Relaxed structures: Pna21 BeSiN2(100) on P42/mnm TiO2(101)

1 cell of BeSiN2(100) on 1 of TiO2(101), with [001] along [010]; the film is strained by −1.8% and −4.9% in the plane and +1.5% along its normal. The learned potential PET-MAD placed the film on the substrate, for up to three pairs of terminations. DFT then relaxed up to 6 Å on each side of the interface, with the rest of the substrate held and the rest of the film rigid, and the same atoms of each slab alone.

The interface (14 Be, 28 N, 32 O, 14 Si and 16 Ti atoms), relaxed in r2SCAN+rVV10:
104
Lattice="4.5875 0 0 0 5.4581 0 0 0 50.4" pbc="T T F"
O 0.961 1.795 7.04
O 1.33 4.523 7.041
Ti 0.228 0.342 7.845
Ti 2.066 3.07 7.845
O 3.197 1.435 8.485
O 3.683 4.165 8.486
O 0.923 0.213 9.518
O 1.37 2.943 9.518
Ti 2.401 1.361 10.198
Ti 4.48 4.089 10.195
O 3.674 2.569 10.987
O 3.206 5.298 10.987
O 1.404 1.347 11.955
O 0.891 4.076 11.957
Ti 0 2.554 12.723
Ti 2.294 5.283 12.723
O 3.689 0.998 13.48
O 3.192 3.727 13.48
O 0.898 2.507 14.453
O 1.396 5.237 14.453
Ti 0 0.952 15.209
Ti 2.294 3.681 15.209
O 3.192 2.125 15.965
O 3.689 4.854 15.965
O 0.898 0.905 16.938
O 1.396 3.634 16.938
Ti 2.294 2.078 17.695
Ti 0 4.807 17.695
O 3.192 0.522 18.451
O 3.689 3.251 18.451
O 1.396 2.032 19.424
O 0.898 4.761 19.424
Ti 2.294 0.476 20.18
Ti 0 3.205 20.18
O 3.677 1.639 20.945
O 3.156 4.376 20.926
O 1.373 0.456 21.901
O 0.877 3.183 21.898
Ti 2.182 4.367 22.641
Ti 4.505 1.444 22.672
O 3.637 0.054 23.35
O 3.18 2.788 23.397
O 1.356 4.263 24.422
O 0.916 1.502 24.453
Ti 2.318 2.691 24.943
Ti 0.242 0.119 25.59
O 3.306 1.138 25.851
O 3.521 3.893 25.931
N 1.095 0.843 27.255
Be 2.823 0.954 27.406
N 1.224 3.631 27.361
Si 2.917 3.725 27.457
Si 0.599 2.242 28.147
N 3.459 2.311 28.24
Be 0.621 4.992 28.241
N 3.47 5.079 28.298
N 1.157 2.271 29.823
Be 2.887 2.298 29.903
N 1.172 5.017 29.902
Si 2.896 5.034 29.919
Be 0.601 3.638 30.717
Si 0.602 0.94 30.754
N 3.461 0.941 30.771
N 3.457 3.659 30.77
N 1.162 0.929 32.391
Be 2.892 0.921 32.428
N 1.17 3.651 32.413
Si 2.895 3.659 32.4
Si 0.601 2.285 33.279
N 3.462 2.293 33.267
Be 0.6 5.023 33.252
N 3.455 5.015 33.29
N 1.162 2.287 34.91
Be 2.892 2.294 34.948
N 1.168 5.022 34.933
Si 2.894 5.014 34.921
Si 0.602 0.93 35.8
N 3.463 0.922 35.788
Be 0.599 3.651 35.773
N 3.456 3.658 35.81
N 1.162 0.929 37.432
Si 2.895 3.659 37.441
Be 2.892 0.921 37.469
N 1.17 3.651 37.454
Si 0.601 2.285 38.32
N 3.462 2.293 38.309
Be 0.6 5.023 38.294
N 3.455 5.015 38.331
N 1.166 2.293 39.954
Be 2.899 2.303 40.002
N 1.178 5.013 39.967
Si 2.911 5.011 39.968
Be 0.564 3.661 40.737
Si 0.591 0.921 40.792
N 3.472 0.937 40.794
N 3.445 3.656 40.872
N 1.18 0.927 42.458
Be 2.89 0.898 42.645
N 1.193 3.69 42.582
Si 2.928 3.752 42.587
Si 0.462 2.293 43.093
Be 0.43 5.045 43.088
N 3.444 2.304 43.342
N 3.5 5.076 43.367

The strained slab of Pna21 BeSiN2(100) alone (14 Be, 28 N and 14 Si atoms), relaxed in r2SCAN+rVV10:
56
Lattice="4.5875 0 0 0 5.4581 0 0 0 30.24" pbc="T T F"
N 1.208 0.866 7.103
N 1.157 3.64 7.125
Be 2.731 0.894 7.369
Si 2.762 3.65 7.366
Be 0.606 5.039 7.839
Si 0.631 2.194 7.872
N 3.482 2.255 7.906
N 3.475 5.015 8.011
N 1.142 2.286 9.598
Be 2.852 2.281 9.711
N 1.169 5.002 9.675
Si 2.879 5.012 9.679
Si 0.61 0.93 10.501
N 3.461 0.926 10.504
Be 0.599 3.635 10.473
N 3.452 3.641 10.523
N 1.153 0.92 12.149
Be 2.883 0.913 12.187
N 1.161 3.642 12.172
Si 2.886 3.65 12.159
Si 0.591 2.276 13.038
N 3.452 2.284 13.026
Be 0.59 5.014 13.011
N 3.446 5.007 13.049
N 1.152 2.278 14.669
Be 2.883 2.285 14.707
N 1.159 5.014 14.692
Si 2.885 5.005 14.68
N 3.454 0.913 15.547
Be 0.59 3.642 15.532
Si 0.593 0.922 15.559
N 3.446 3.649 15.569
N 1.153 0.92 17.191
Be 2.883 0.913 17.228
N 1.161 3.642 17.213
Si 2.886 3.65 17.2
Si 0.591 2.276 18.079
N 3.452 2.284 18.068
Be 0.59 5.014 18.053
N 3.446 5.007 18.09
N 1.157 2.285 19.713
N 1.169 5.004 19.726
Si 2.902 5.002 19.727
Be 2.89 2.294 19.761
Be 0.555 3.652 20.496
Si 0.582 0.912 20.551
N 3.463 0.928 20.553
N 3.436 3.647 20.631
N 1.171 0.918 22.217
N 1.184 3.681 22.341
Si 2.919 3.743 22.346
Be 2.881 0.89 22.404
Be 0.421 5.037 22.847
Si 0.453 2.284 22.852
N 3.435 2.296 23.101
N 3.491 5.067 23.126
